Relaxed surfaces of KSr7Bi3Te3 (R3)

Miller indices refer to the conventional cell with roughly a = 14.4 Å, c = 8.8 Å. A slab's termination, or an adsorbate's site, needn't be the most stable one. Unless it was free, the lattice is the bulk crystal's, which may come from another functional.

A (02-21) slab (9 Bi, 3 K, 21 Sr and 9 Te atoms), relaxed in r2SCAN+rVV10 with the first 19 atoms held:
42
Lattice="10.0572 0 0 -0.1023 10.0567 0 0 0 30.5864" pbc="T T F"
Bi 5.006 7.635 12.132
Sr 8.197 6.769 12.75
Sr 1.794 8.179 12.808
Bi 1.156 4.961 13.359
Te 8.722 9.996 13.537
Sr 1.816 1.777 14.219
Sr 8.298 3.195 14.168
Te 5.077 2.403 14.718
Sr 5.59 9.202 15.207
K 4.3 5.699 15.264
Te 7.604 6.237 16.012
Bi 2.371 8.823 16.021
Sr 0.811 5.742 16.59
Sr 9.25 9.386 16.79
Bi 0.079 2.556 17.16
Sr 3.27 1.69 17.778
Sr 6.925 3.101 17.836
Bi 6.185 9.939 18.387
Te 3.796 4.917 18.565
Bi 6.02 9.707 8.095
Sr 5.033 2.578 8.398
Te 3.52 5.344 8.615
Sr 6.701 6.739 9.172
Sr 3.158 8.528 9.194
K 9.281 0.714 9.25
Te -0.078 7.603 10.023
Sr 0.673 4.458 10.169
Bi 7.441 3.705 10.78
Te 2.663 1.456 10.874
Sr 6.062 0.601 11.452
Sr 4.266 4.424 11.786
Sr 6.794 6.814 19.153
Sr 3.155 8.151 19.399
Te -0.013 7.162 19.929
Sr 0.681 3.939 20.057
K 9.521 0.421 20.522
Te 2.701 1.552 21.138
Bi 7.654 3.397 21.268
Sr 5.745 0.558 21.516
Sr 4.554 4.373 21.659
Bi 5.266 7.483 22.217
Sr 8.202 6.272 22.64

A (02-21) slab (9 Bi, 3 K, 21 Sr and 9 Te atoms), relaxed in r2SCAN+rVV10 with the first 20 atoms held:
42
Lattice="10.0572 0 0 -0.1023 10.0567 0 0 0 30.4661" pbc="T T F"
Sr 3.168 1.791 12.021
Sr 6.823 3.202 12.079
Bi 6.082 10.04 12.63
Te 3.693 5.018 12.808
Sr 3.168 8.274 13.439
Sr 6.742 6.856 13.49
Te -0.054 7.482 13.989
K 9.328 0.721 14.534
Sr 0.561 4.224 14.478
Te 2.575 1.259 15.283
Bi 7.4 3.846 15.292
Sr 5.839 0.765 15.861
Sr 4.221 4.408 16.061
Bi 5.006 7.635 16.431
Sr 8.197 6.769 17.049
Sr 1.794 8.179 17.107
Bi 1.156 4.961 17.658
Te 8.722 9.996 17.836
Sr 1.816 1.777 18.518
Sr 8.298 3.195 18.467
Te 8.534 0.274 7.777
Sr 1.553 1.206 8.459
Sr 7.843 3.263 8.564
Te 4.675 2.527 9.021
Sr 5.567 9.5 9.425
K 4.212 5.767 9.462
Bi 2.342 8.673 10.15
Te 7.521 6.297 10.17
Sr 9.114 9.445 10.931
Bi 0.017 2.708 11.135
Sr 0.659 5.933 11.082
Te 5.023 2.35 18.717
Sr 5.738 9.191 19.621
K 4.193 5.505 19.812
Te 7.498 6.152 20.32
Bi 2.419 8.756 20.333
Sr 0.624 6.008 20.662
Sr 9.446 9.937 21.226
Bi 0.768 2.922 21.544
Sr 3.633 1.333 21.988
Bi 6.693 0.585 22.563
Sr 7.833 3.555 22.585

A (01-12) slab (9 Bi, 3 K, 21 Sr and 9 Te atoms), relaxed in r2SCAN+rVV10 with the first 16 atoms held:
42
Lattice="8.6802 0 0 0 14.1505 0 0 0 27.8835" pbc="T T F"
Sr 2.59 4.651 11.823
Sr 6.819 2.54 11.92
K 5.404 7.075 12.196
Sr 1.099 0 12.292
Bi 3.663 1.873 13.285
Te 8.06 5.279 13.415
Bi 2.255 11.414 13.79
Te 6.576 9.782 13.947
Sr 1.111 8.109 13.969
Sr 5.273 13.177 13.975
Bi 7.883 0.864 14.886
Te 3.648 6.165 14.998
Sr 1.322 3.397 15.394
Sr 5.65 3.502 15.456
Sr 8.416 11.727 15.963
Sr 3.965 9.615 16.061
Sr 0.871 9.671 8.073
K 7.919 0.406 8.164
Sr 4.259 6.874 8.374
Bi 6.566 8.998 9.007
Te 1.851 12.5 9.258
Bi 5.221 4.108 9.492
Sr 8.067 5.847 9.837
Sr 3.728 1.198 9.907
Te 0.79 2.715 9.961
Bi 2.041 7.907 10.579
Sr 4.122 10.687 10.923
Te 6.335 13.351 10.871
Sr 8.363 10.713 11.38
Sr 6.89 7.053 16.491
K 2.514 0.141 16.768
Bi 0.797 8.92 17.376
Te 5.174 12.277 17.547
Bi 8.146 4.265 17.931
Sr 6.978 1.003 18.102
Sr 2.301 6.074 18.107
Te 3.885 2.963 18.191
Bi 4.83 8.028 19.222
Sr 7.151 10.321 19.306
Te 0.43 12.93 19.286
Sr 2.756 10.712 19.352
Sr 5.776 4.959 19.84

A (3-1-21) slab (9 Bi, 3 K, 21 Sr and 9 Te atoms), relaxed in r2SCAN+rVV10 with the first 18 atoms held:
42
Lattice="8.6802 0 0 0.1185 14.2947 0 0 0 27.5817" pbc="T T F"
Sr 5.273 3.64 11.576
Sr 1.111 10.788 11.605
K 2.55 6.173 11.899
Sr 6.937 8.226 11.879
Sr 8.504 0.042 12.519
Sr 4.294 14.231 12.579
Bi 6.635 11.644 12.86
Bi 2.255 2.607 13.016
Sr 8.416 4.649 13.82
Sr 4.071 9.854 13.996
Te 5.207 6.343 14.063
Te 0.794 8.158 14.077
Te 6.576 1.935 14.512
Bi 2.175 12.536 14.529
Sr 3.965 3.689 15.703
Sr 8.246 10.835 15.674
Sr 1.111 1.126 15.977
K 5.523 13.368 15.997
K 0.146 12.743 7.67
Sr 4.295 1.506 8.115
Bi 3.436 4.526 8.513
Sr 5.679 6.99 8.543
Sr 1.315 7.201 8.709
Bi 7.847 9.642 8.7
Te 2.598 13.632 9.741
Te 6.774 0.757 9.825
Sr 5.47 11.605 9.826
Sr 0.962 2.783 9.946
Te 3.684 8.942 10.443
Bi 7.843 5.401 10.467
Bi 0.704 4.433 16.994
Sr 7.158 7.106 16.972
Sr 2.867 7.275 17.051
Bi 5.11 9.93 17.125
Sr 2.55 12.003 17.89
Te 3.685 0.912 18.118
Sr 6.733 2.504 18.072
Te 8.249 13.634 18.208
Te 0.738 9.284 18.512
Bi 5.067 5.264 18.657
Sr 6.986 10.982 19.424
Sr 2.558 3.574 19.454

A (4-3-11) slab (12 Bi, 4 K, 28 Sr and 12 Te atoms), relaxed in r2SCAN+rVV10 with the first 24 atoms held:
56
Lattice="10.0572 0 0 4.8241 15.9489 0 0 0 27.3347" pbc="T T F"
Te 8.62 11.937 11.227
K 4.198 7.315 11.51
Bi 10.034 3.734 12.319
Te 7.502 7.589 12.39
Sr 11.668 13.466 12.453
Bi 6.185 0.81 12.641
Sr 3.168 2.717 12.633
Sr 5.488 10.657 12.561
Sr 10.766 6.938 12.783
Sr 8.094 14.828 12.852
Sr 6.823 4.038 13.132
Te 4.872 13.902 13.124
Bi 12.326 10.041 13.214
Sr 9.147 10.332 14.121
Te 3.693 5.532 14.397
K 9.328 0.91 14.681
Bi 9.932 13.278 15.489
Te 2.575 1.184 15.561
Sr 6.742 7.061 15.624
Sr 10.619 4.252 15.731
Bi 6.082 10.354 15.811
Sr 13.123 12.261 15.803
Sr 5.839 0.533 15.953
Sr 3.168 8.423 16.022
Sr 3.762 7.176 7.951
Te 8.519 2.505 8.192
K 9.227 13.678 8.246
Bi 5.07 9.957 8.999
Bi 10.814 7.259 9.147
Sr 1.448 3.527 9.166
Te 12.415 13.909 9.29
Sr 5.663 1.335 9.433
Sr 8.122 9.19 9.677
Bi 2.44 0.313 9.819
Te 4.733 4.524 9.773
Sr 8.124 5.205 9.789
Sr 5.518 13.275 9.772
Sr 12.004 10.482 9.922
Sr 9.235 0.733 10.863
Bi 7.378 3.667 16.295
Te 10.008 7.475 16.314
Sr 6.754 13.604 16.394
Sr 4.293 3.937 17.644
Te 13.765 14.985 17.571
K 8.977 10.383 17.969
Te 12.246 10.5 18.629
Sr 8.313 5.744 18.731
Bi 5.276 7.074 18.726
Sr 8.362 1.865 18.867
Sr 10.621 13.735 18.873
Sr 2.167 0.456 19.023
Sr 5.368 10.552 19.101
Bi 11.114 3.918 19.206
Te 5.295 1.114 19.252
Sr 12.215 7.14 19.458
Bi 7.443 13.14 19.606

A (3-2-12) slab (12 Bi, 4 K, 28 Sr and 12 Te atoms), relaxed in r2SCAN+rVV10 with the first 24 atoms held:
56
Lattice="10.0572 0 0 -4.9263 15.8529 0 0 0 27.3697" pbc="T T F"
Te -1.131 11.981 11.331
Sr 3.372 7.267 11.616
Te 7.706 3.642 12.479
Te 0.15 7.547 12.54
Sr 5.795 13.325 12.6
K 4.402 2.764 12.761
Sr 1.999 10.728 12.835
Bi 1.258 0.725 12.877
Sr -0.603 14.888 12.912
Sr 6.946 6.88 12.982
Sr 0.913 4.04 13.127
Bi 5.21 9.917 13.145
Bi 2.576 13.983 13.21
Sr -1.656 10.239 14.159
Te 3.898 5.665 14.52
Sr 8.401 0.952 14.806
Te 5.179 1.231 15.729
Te -2.249 13.18 15.669
Sr 0.766 7.01 15.79
Sr 7.027 4.413 16.025
K 4.504 12.302 15.95
Sr 4.426 8.573 16.102
Bi 1.361 10.263 16.067
Sr 1.918 0.564 16.171
Sr 3.734 7.097 7.913
Te 8.923 2.499 8.349
Sr -1.837 13.76 8.816
Sr 5.939 3.579 9.321
Te 2.626 9.851 9.288
Te 5.142 13.741 9.287
Bi 6.573 7.097 9.41
Sr 1.806 1.542 9.618
K -0.562 9.083 9.566
Bi 5.048 0.253 9.669
Bi 2.664 4.667 9.788
Sr -0.654 5.235 9.885
Sr 5.748 10.346 10.008
Sr 1.988 13.163 9.962
Sr 8.325 0.682 10.948
Bi 0.22 3.632 16.252
Bi 7.619 7.682 16.421
Sr 0.97 13.633 16.467
Te 3.853 15.08 17.607
Sr 3.339 3.917 17.829
Sr -1.52 10.63 17.902
Te 2.647 7.14 18.682
Sr 9.32 2.044 18.99
Te 5.486 10.601 18.996
Sr 5.439 0.58 19.222
Sr 2.292 10.552 19.239
Bi 6.506 3.919 19.335
K -0.429 5.793 19.314
Sr 5.789 7.143 19.34
Sr -3.229 13.891 19.303
Bi 2.318 1.252 19.54
Bi 0.023 12.983 19.65

A (10-10) slab (9 Bi, 3 K, 21 Sr and 9 Te atoms), relaxed in r2SCAN+rVV10 with the first 18 atoms held:
42
Lattice="8.7979 0 0 0 14.1505 0 0 0 27.7013" pbc="T T F"
Sr 1.902 10.649 11.719
Sr 6.246 3.678 11.752
Sr 0.381 0.973 11.865
Sr 4.834 13.117 12.034
Sr 3.252 7.075 12.589
K 7.548 7.075 12.589
Te 0.795 4.369 13.101
Bi 5.052 9.811 13.172
Sr 7.767 11.61 14.014
Bi 2.12 13.287 14.013
Te 6.66 0.911 14.074
Sr 3.314 2.424 14.151
Bi 5.052 5.203 14.667
Te 0.795 8.871 14.678
Sr 7.767 3.574 15.804
Sr 3.314 10.754 15.836
Sr 6.246 8.048 15.95
Sr 1.902 6.042 16.119
Sr 7.384 5.671 8.075
Sr 3.01 8.578 8.129
K 1.585 14.023 8.36
Sr 6.096 0.178 8.754
Bi 8.191 2.696 8.897
Te 3.901 11.543 8.889
Bi 4.802 6.427 9.703
Te 0.509 7.727 9.776
Sr 2 4.399 10.009
Sr 6.347 9.644 10.141
Bi 8.032 12.365 10.486
Te 3.76 1.727 10.567
Te 6.726 11.265 17.118
Sr 0.309 14.088 17.118
K 4.527 0.061 17.16
Bi 2.216 2.836 17.213
Sr 4.964 4.65 18.139
Te 3.65 7.883 18.07
Bi 7.938 6.354 18.183
Sr 0.563 9.367 18.216
Te 6.803 1.956 18.614
Bi 2.228 12.1 18.875
Sr 4.799 10.446 19.529
Sr 0.343 3.757 19.588
